Relaxed surfaces of BiCo2O6 (P-31m)

Miller indices refer to the conventional cell with roughly a = 4.9 Å, c = 4.6 Å. A slab's termination, or an adsorbate's site, needn't be the most stable one. Unless it was free, the lattice is the bulk crystal's, which may come from another functional.

A (0001) slab (4 Bi, 8 Co and 24 O atoms, net moment 8.5 μB), relaxed in RPBE:
36
Lattice="4.9758 0 0 0 8.6183 0 0 0 24.1933" pbc="T T F"
Bi 4.93 0 7.609
O 1.866 0 8.573
O 4.016 1.671 8.552
O 4.016 6.948 8.552
O 1.547 2.656 8.695
O 4.45 4.309 8.687
O 1.547 5.962 8.695
Co 2.462 1.477 9.692
Co 0.035 2.907 9.663
Co 0.035 5.711 9.663
Co 2.462 7.142 9.692
O 3.173 0 10.622
O 0.92 1.588 10.711
O 3.431 2.664 10.717
O 3.431 5.955 10.717
O 0.92 7.03 10.711
O 0.588 4.309 10.762
Bi 4.925 0 12.125
Bi 2.538 4.309 12.069
O 1.9 0 13.431
O 4.032 1.645 13.476
O 1.568 2.721 13.482
O 1.568 5.897 13.482
O 4.032 6.973 13.476
O 4.291 4.309 13.571
Co 2.453 1.402 14.53
Co 0.026 2.832 14.501
Co 0.026 5.786 14.501
Co 2.453 7.216 14.53
O 3.013 0 15.506
O 0.941 1.653 15.499
O 0.941 6.965 15.499
O 3.447 2.639 15.641
O 0.622 4.309 15.62
O 3.447 5.98 15.641
Bi 2.534 4.309 16.584

A (0001) slab with H added as an adsorbate (8 Bi, 16 Co, 1 H and 48 O atoms, net moment 16.5 μB), relaxed in RPBE with the first 38 atoms held:
73
Lattice="4.9758 8.6183 0 -4.9758 8.6183 0 0 0 24.1933" pbc="T T F"
Bi -0.046 8.618 6.359
Bi 4.93 8.618 6.359
O -0.96 1.671 7.302
O -0.96 6.948 7.302
O -3.11 8.618 7.323
O 1.866 8.618 7.323
O -0.96 10.289 7.302
O -0.96 15.566 7.302
O -0.525 4.309 7.437
O -3.429 5.962 7.445
O 1.547 5.962 7.445
O -3.429 11.274 7.445
O 1.547 11.274 7.445
O -0.525 12.927 7.437
Co 0.035 2.907 8.413
Co 0.035 5.711 8.413
Co -2.514 7.142 8.442
Co 2.462 7.142 8.442
Co -2.514 10.095 8.442
Co 2.462 10.095 8.442
Co 0.035 11.525 8.413
Co 0.035 14.33 8.413
O -1.803 8.618 9.372
O 3.173 8.618 9.372
O 0.588 4.309 9.512
O -1.545 5.955 9.467
O 3.431 5.955 9.467
O -4.055 7.03 9.461
O 0.92 7.03 9.461
O -4.055 10.207 9.461
O 0.92 10.207 9.461
O -1.545 11.282 9.467
O 3.431 11.282 9.467
O 0.588 12.927 9.512
Bi -2.438 4.309 10.819
Bi -2.438 12.927 10.819
Bi -0.05 8.618 10.875
Bi 4.925 8.618 10.875
O 1.538 5.929 12.245
O -3.105 8.618 12.224
O 1.538 11.308 12.245
O -0.936 1.629 12.272
O 1.562 2.729 12.265
O -0.683 4.323 12.325
O -0.962 6.992 12.263
O 1.898 8.618 12.254
O -0.962 10.245 12.263
O -0.683 12.914 12.325
O 1.562 14.507 12.265
O -0.936 15.607 12.272
Co 0.018 2.849 13.265
Co 0.003 5.797 13.278
Co -2.543 7.22 13.311
Co 2.429 7.173 13.285
Co -2.543 10.016 13.311
Co 2.429 10.063 13.285
Co 0.003 11.439 13.278
Co 0.018 14.387 13.265
O 0.918 1.658 14.287
O 0.951 6.958 14.282
O -1.992 8.618 14.301
O 0.951 10.279 14.282
O 0.918 15.579 14.287
O 0.603 4.314 14.392
O 3.419 5.938 14.381
O -1.541 5.988 14.42
O 3.065 8.618 14.421
H 4.045 8.618 14.429
O -1.541 11.249 14.42
O 3.419 11.298 14.381
O 0.603 12.923 14.392
Bi -2.468 4.326 15.361
Bi -2.468 12.91 15.361

A (0001) slab with O2H added as an adsorbate (8 Bi, 16 Co, 1 H and 50 O atoms, net moment 16.4 μB), relaxed in RPBE with the first 38 atoms held:
75
Lattice="4.9758 8.6183 0 -4.9758 8.6183 0 0 0 24.1933" pbc="T T F"
Bi -0.046 8.618 6.359
Bi 4.93 8.618 6.359
O -0.96 1.671 7.302
O -0.96 6.948 7.302
O -3.11 8.618 7.323
O 1.866 8.618 7.323
O -0.96 10.289 7.302
O -0.96 15.566 7.302
O -0.525 4.309 7.437
O -3.429 5.962 7.445
O 1.547 5.962 7.445
O -3.429 11.274 7.445
O 1.547 11.274 7.445
O -0.525 12.927 7.437
Co 0.035 2.907 8.413
Co 0.035 5.711 8.413
Co -2.514 7.142 8.442
Co 2.462 7.142 8.442
Co -2.514 10.095 8.442
Co 2.462 10.095 8.442
Co 0.035 11.525 8.413
Co 0.035 14.33 8.413
O -1.803 8.618 9.372
O 3.173 8.618 9.372
O 0.588 4.309 9.512
O -1.545 5.955 9.467
O 3.431 5.955 9.467
O -4.055 7.03 9.461
O 0.92 7.03 9.461
O -4.055 10.207 9.461
O 0.92 10.207 9.461
O -1.545 11.282 9.467
O 3.431 11.282 9.467
O 0.588 12.927 9.512
Bi -2.438 4.309 10.819
Bi -2.438 12.927 10.819
Bi -0.05 8.618 10.875
Bi 4.925 8.618 10.875
O 1.515 2.679 12.215
O -3.044 8.618 12.242
O 1.849 8.618 12.247
O 1.531 14.554 12.227
O -0.685 4.284 12.317
O 1.564 5.888 12.252
O -0.93 6.967 12.267
O 4.014 7.003 12.261
O 3.995 10.234 12.266
O -0.937 10.286 12.254
O 1.563 11.349 12.28
O -0.671 12.955 12.315
Co -0.006 2.814 13.273
Co 0.022 5.759 13.26
Co -2.54 7.157 13.283
Co 2.434 7.218 13.311
Co 2.427 10.016 13.325
Co -2.549 10.086 13.267
Co 0.014 11.482 13.265
Co 0.006 14.422 13.275
O 0.95 1.647 14.265
O 0.949 6.9 14.3
O -4.013 6.968 14.278
O -1.756 8.639 14.306
O 2.969 8.616 14.314
O 0.912 10.309 14.325
O 0.602 4.29 14.382
O -1.562 5.918 14.369
O 3.447 5.995 14.414
O 3.439 11.244 14.425
O -1.577 11.337 14.36
O 0.603 12.947 14.391
Bi -2.47 4.286 15.368
Bi 2.496 4.353 15.367
O -1.921 8.759 15.718
H -0.078 9.285 15.715
O -0.594 8.661 16.293

A (0001) slab with O2H added as an adsorbate (8 Bi, 16 Co, 1 H and 50 O atoms, net moment 16.5 μB), relaxed in RPBE with the first 38 atoms held:
75
Lattice="4.9758 8.6183 0 -4.9758 8.6183 0 0 0 24.1933" pbc="T T F"
Bi -0.046 8.618 6.359
Bi 4.93 8.618 6.359
O -0.96 1.671 7.302
O -0.96 6.948 7.302
O -3.11 8.618 7.323
O 1.866 8.618 7.323
O -0.96 10.289 7.302
O -0.96 15.566 7.302
O -0.525 4.309 7.437
O -3.429 5.962 7.445
O 1.547 5.962 7.445
O -3.429 11.274 7.445
O 1.547 11.274 7.445
O -0.525 12.927 7.437
Co 0.035 2.907 8.413
Co 0.035 5.711 8.413
Co -2.514 7.142 8.442
Co 2.462 7.142 8.442
Co -2.514 10.095 8.442
Co 2.462 10.095 8.442
Co 0.035 11.525 8.413
Co 0.035 14.33 8.413
O -1.803 8.618 9.372
O 3.173 8.618 9.372
O 0.588 4.309 9.512
O -1.545 5.955 9.467
O 3.431 5.955 9.467
O -4.055 7.03 9.461
O 0.92 7.03 9.461
O -4.055 10.207 9.461
O 0.92 10.207 9.461
O -1.545 11.282 9.467
O 3.431 11.282 9.467
O 0.588 12.927 9.512
Bi -2.438 4.309 10.819
Bi -2.438 12.927 10.819
Bi -0.05 8.618 10.875
Bi 4.925 8.618 10.875
O 1.55 5.941 12.222
O -0.97 6.985 12.234
O -0.969 10.246 12.237
O 1.559 11.313 12.234
O 1.551 14.524 12.241
O 1.547 2.716 12.253
O -0.69 4.305 12.313
O -3.135 8.621 12.263
O 1.919 8.622 12.285
O -0.677 12.925 12.29
O 4.06 7.036 12.358
O 4.064 10.194 12.392
Co 0.006 11.445 13.248
Co 0.024 2.855 13.29
Co 0.001 5.792 13.252
Co -2.534 7.219 13.306
Co 2.418 7.157 13.312
Co -2.534 10.021 13.312
Co 2.43 10.069 13.329
Co 0.018 14.384 13.269
O 0.918 6.945 14.267
O -1.979 8.617 14.3
O 0.924 10.286 14.269
O 0.993 15.468 14.339
O 0.993 1.756 14.351
O 0.61 4.334 14.373
O 3.401 5.895 14.382
O -1.52 5.99 14.391
O -1.517 11.252 14.39
O 0.596 12.904 14.361
O -1.556 2.714 14.453
O 2.818 8.604 14.577
O 4.09 8.553 15.256
Bi -2.507 4.399 15.368
Bi -2.475 12.873 15.366
H 4.046 10.19 16.124
O 3.917 9.281 16.483
